Relaxed surfaces of LaPO4 (P21/c)

Miller indices refer to the conventional cell with roughly a = 6.5 Å, b = 7.1 Å, c = 8.3 Å, beta = 126.6°. A slab's termination, or an adsorbate's site, needn't be the most stable one. Unless it was free, the lattice is the bulk crystal's, which may come from another functional.

A (20-1) slab (16 La, 64 O and 16 P atoms), relaxed in r2SCAN with the first 36 atoms held:
96
Lattice="7.0977 0 0 0 13.7676 0 0 0 29.3396" pbc="T T F"
La 2.413 1.956 12.557
P 2.387 8.686 12.553
O 4.311 0.318 12.718
O 7.043 2.223 12.747
O 4.751 3.106 12.664
O 1.526 13.439 12.959
O 5.075 11.84 13.223
O 3.494 9.288 13.435
O 1.202 8.406 13.517
O 0.762 11.194 13.463
P 5.935 2.825 13.629
La 5.962 9.556 13.625
La 1.136 5.793 14.136
P 1.162 12.524 14.132
O 5.896 6.943 14.243
O 6.336 4.155 14.297
O 3.604 6.06 14.326
O 2.023 3.508 14.538
O 5.572 1.909 14.802
O 2.787 1.263 15.042
O 0.055 13.125 15.014
O 2.347 12.243 15.096
P 4.711 6.662 15.208
La 4.684 13.393 15.204
P 2.387 2.593 15.711
La 2.413 9.63 15.715
O 4.751 10.78 15.822
O 4.311 7.992 15.876
O 7.043 9.897 15.905
O 1.526 7.346 16.117
O 5.075 5.747 16.381
O 3.494 3.195 16.593
O 0.762 5.1 16.621
O 1.202 2.312 16.675
La 5.962 3.462 16.783
P 5.935 10.499 16.787
O 3.479 4.422 7.888
La 1.251 3.67 8.108
O 6.032 4.557 8.127
O 2.487 1.6 8.514
O 0.055 1.441 8.574
O 1.386 12.986 8.739
P 4.672 4.665 8.836
P 1.373 0.698 9.039
O 4.442 6.04 9.553
La 2.602 7.896 9.58
O 0.171 8.394 9.584
O 4.741 8.924 9.577
O 1.573 5.628 9.768
O 4.668 3.64 10.021
O 0.76 3.436 10.426
P 6.044 8.84 10.406
O 1.299 0.782 10.617
La 5.966 1.717 10.638
P 1.182 4.811 11.004
La 1.107 11.916 10.996
O 6.373 10.19 11.118
O 5.894 13.069 11.122
O 3.509 12.195 11.212
O 2.085 9.563 11.336
O 5.745 7.898 11.624
O 0.062 5.425 11.839
O 2.801 7.324 11.91
O 2.353 4.557 11.979
La 4.736 5.704 12.011
P 4.67 12.717 12.019
P 1.121 6.469 17.321
La 1.187 13.482 17.328
O 5.902 0.861 17.36
O 6.35 11.861 17.43
O 3.611 13.761 17.501
O 2.196 11.287 17.715
O 5.634 9.623 18.003
O 7.058 6.99 18.128
O 2.345 6.116 18.218
O 2.824 8.995 18.222
P 4.731 0.607 18.336
La 4.656 7.27 18.343
La 2.417 3.701 18.701
O 4.848 4.636 18.723
O 4.309 1.982 18.914
P 2.495 10.345 18.934
O 1.119 1.778 19.319
O 5.122 13.557 19.571
O 1.193 10.262 19.762
O 3.72 10.792 19.756
La 6.151 11.29 19.76
O 0.893 13.146 19.787
P 4.922 4.72 20.3
P 1.123 0.753 20.503
O 4.935 6.199 20.601
O 6.035 3.818 20.826
O 3.604 3.977 20.766
O 2.483 0.86 21.213
La 4.799 1.748 21.232
O 7.027 0.996 21.451

A (11-1) slab (12 La, 48 O and 12 P atoms), relaxed in r2SCAN:
72
Lattice="6.8631 0 0 -1.5026 9.5136 0 0 0 29.2596" pbc="T T F"
O 2.806 6.47 7.67
O 5.117 7.627 7.844
La 0.602 5.608 8.15
O 4.987 5.22 8.283
P 4.158 6.528 8.395
O 3.105 0.409 8.468
O 2.097 3.99 9.055
La -0.656 9.373 9.057
P 4.023 0.797 9.635
O 5.391 0.057 9.654
O 4.272 2.286 9.722
O 0.326 7.191 9.798
O 3.894 6.695 9.933
O -0.107 4.189 9.963
O 1.02 1.944 10.243
P 1.227 3.465 10.212
La 4.453 4.33 10.844
O 3.323 0.243 10.932
P 0.037 7.267 11.325
O 1.9 3.844 11.545
O -0.717 8.622 11.47
O -0.831 6.139 11.848
La 3.552 8.25 11.92
O 1.353 7.181 12.084
La 1.858 1.307 12.63
O 4.009 2.443 12.624
O 6.261 3.375 12.649
O 6.052 0.901 13.015
O 3.528 5.674 12.952
P 5.382 2.284 13.269
La 0.92 5.161 13.592
O 2.111 9.269 13.832
P 4.179 6.057 14.304
O 4.337 7.587 14.259
O 1.589 2.911 14.452
O 5.524 5.369 14.594
O -0.163 9.44 14.665
O 5.274 2.384 14.808
O 1.023 7.222 15.001
P 1.181 8.752 14.956
O 3.25 5.54 15.427
La 5.943 0.134 15.667
P 1.481 3.011 15.991
O 0.811 4.395 16.245
O 1.833 9.135 16.307
O 0.602 1.92 16.611
O 2.854 2.852 16.635
La 5.005 3.988 16.63
O 4.008 7.628 17.176
La 1.809 6.559 17.34
O -0.672 8.67 17.411
O 4.963 1.451 17.715
O -0.786 6.187 17.79
P 5.323 7.542 17.934
O 3.541 5.053 18.328
La 2.41 0.966 18.416
P 5.636 1.831 19.048
O 5.844 3.352 19.016
O 0.107 1.106 19.297
O 1.466 8.114 19.327
O 2.591 3.009 19.538
O 5.034 7.618 19.462
P 2.84 4.498 19.624
O 1.472 5.238 19.606
O 4.767 1.305 20.204
La -0.847 5.436 20.203
O 3.758 4.887 20.792
P 1.202 8.281 20.864
O 1.876 0.076 20.977
La 4.759 9.201 21.11
O 0.243 7.182 21.415
O 2.555 8.339 21.59

A (21-2) slab (16 La, 64 O and 16 P atoms), relaxed in r2SCAN with the first 42 atoms held:
96
Lattice="6.8631 0 0 -1.5026 15.5448 0 0 0 27.1998" pbc="T T F"
O -0.636 9.808 11.538
O 1.321 0.646 11.558
O 0.816 5.389 11.651
P 1.509 4.012 11.832
O 4.001 8.872 11.761
La 0.892 11.79 11.754
O 4.318 14.345 11.814
P 2.673 0.061 11.977
La 1.788 7.779 12.033
La 5.075 5.184 12.274
P 4.19 12.902 12.331
O 2.862 4.091 12.547
P 5.354 8.951 12.476
O 1.042 14.163 12.493
La 5.971 1.173 12.554
O 6.047 7.574 12.656
O 5.542 12.317 12.749
O 0.636 3.155 12.77
O 3.366 0.846 13.123
O 1.638 9.914 13.305
O 3.547 6.668 13.605
O 3.317 12.776 13.595
O 5.225 9.531 13.895
O 4.999 3.054 14.077
O 0.866 0.745 14.43
O 1.321 7.128 14.451
O 0.816 11.871 14.543
La 2.395 2.727 14.646
O 5.821 5.282 14.707
P 1.509 10.493 14.724
O 4.001 15.354 14.653
P 2.673 6.543 14.869
La 1.788 14.26 14.926
P 5.692 3.839 15.223
La 5.075 11.666 15.167
O 2.545 5.1 15.386
La 5.971 7.655 15.446
O 2.862 10.573 15.439
P 5.354 15.433 15.368
O -0.816 14.055 15.549
O 0.182 3.254 15.641
O 0.636 9.637 15.662
O 2.398 9.498 8.144
O 5.556 12.595 8.108
O 3.13 5.607 8.424
O 6.555 3.019 8.641
O -0.426 14.821 8.56
O 1.358 13.014 8.706
O 4.118 2.124 8.754
O -0.088 9.824 8.775
P -0.133 13.294 8.845
O 4.452 7.714 8.987
La 0.839 5.407 9.064
P 1.275 9.257 9.134
La 1.818 1.359 9.253
P 4.073 6.306 9.406
P 5.451 2.319 9.473
O 1.095 7.715 9.506
La 4.474 9.934 9.479
La 3.934 14.116 9.464
O 5.405 5.542 9.675
O 6.084 0.902 9.806
O -0.561 13.067 10.326
O 1.686 3.474 10.412
O 1.839 9.857 10.479
O 3.518 0.108 10.682
O 3.374 6.271 10.804
O 5.284 2.956 10.887
O 3.526 12.188 11.105
O 3.337 7.257 16.095
O 3.081 0.944 16.313
O 3.489 13.174 16.396
O 4.848 3.791 16.517
O 5.025 9.588 16.721
O 6.68 0.426 16.788
O 0.561 6.378 16.874
O 2.282 2.998 17.393
O 1.458 13.903 17.525
P 2.915 1.581 17.727
La 2.929 5.329 17.736
La 2.389 9.511 17.721
O -1.095 11.73 17.694
P 2.791 13.139 17.793
La 6.548 2.541 17.947
P 5.588 10.188 18.066
La -0.839 14.038 18.136
O 2.412 11.731 18.213
O 4.247 1.776 18.446
P 0.133 6.151 18.355
O 0.088 9.621 18.425
O 5.505 6.431 18.494
O 1.811 0.88 18.559
O 0.426 4.624 18.64
O 3.733 13.837 18.775
O 1.307 6.85 19.091
O 4.466 9.946 19.056

A (10-2) slab (12 La, 48 O and 12 P atoms), relaxed in r2SCAN:
72
Lattice="7.0977 0 0 0 10.4937 0 0 0 27.1038" pbc="T T F"
O 7.069 4.124 8.126
La 2.268 4.299 8.136
O 3.578 9.371 8.126
La 1.281 9.546 8.136
O 2.431 1.721 8.218
O 1.118 6.968 8.218
O 4.566 4.222 8.567
O 6.081 9.469 8.567
O 5.864 2.036 8.845
O 4.782 7.283 8.845
P 5.911 3.557 8.972
P 4.736 8.804 8.972
P 2.275 1.655 9.743
P 1.274 6.902 9.743
O 1.185 0.567 10.037
O 2.364 5.814 10.037
O 1.85 3.082 10.144
O 1.699 8.329 10.144
O 6.111 3.886 10.488
O 4.536 9.132 10.488
O 3.458 1.207 10.592
O 0.091 6.454 10.592
La 5.881 0.995 10.964
La 4.765 6.242 10.964
La 1.037 4.457 12.009
La 2.512 9.704 12.009
O 3.534 4.391 12.298
O 0.015 9.638 12.298
O 0.635 1.979 12.411
O 2.914 7.226 12.411
O 4.978 2.361 12.849
O 5.669 7.608 12.849
O 5.832 4.78 13.119
O 4.815 10.027 13.119
P 4.614 3.806 13.215
P 6.033 9.053 13.215
P 1.065 1.89 13.888
P 2.484 7.137 13.888
O 2.283 0.916 13.985
O 1.266 6.163 13.985
O 1.429 3.335 14.255
O 2.12 8.582 14.255
O 4.184 3.717 14.693
O 6.463 8.964 14.693
O 7.083 1.305 14.806
O 3.564 6.552 14.806
La 4.586 1.239 15.095
La 6.061 6.486 15.095
La 2.332 4.701 16.14
La 1.217 9.948 16.14
O 7.006 4.489 16.512
O 3.64 9.736 16.512
O 2.562 1.81 16.616
O 0.987 7.057 16.616
O 5.399 2.614 16.96
O 5.248 7.861 16.96
O 4.733 5.129 17.067
O 5.913 10.376 17.067
P 5.823 4.041 17.361
P 4.823 9.288 17.361
P 2.362 2.139 18.132
P 1.187 7.386 18.132
O 2.315 3.66 18.258
O 1.233 8.906 18.258
O 1.017 1.474 18.537
O 2.532 6.721 18.537
O 5.98 3.975 18.886
O 4.667 9.222 18.886
La 5.817 1.397 18.967
O 3.52 1.572 18.978
La 4.83 6.644 18.967
O 0.029 6.819 18.978
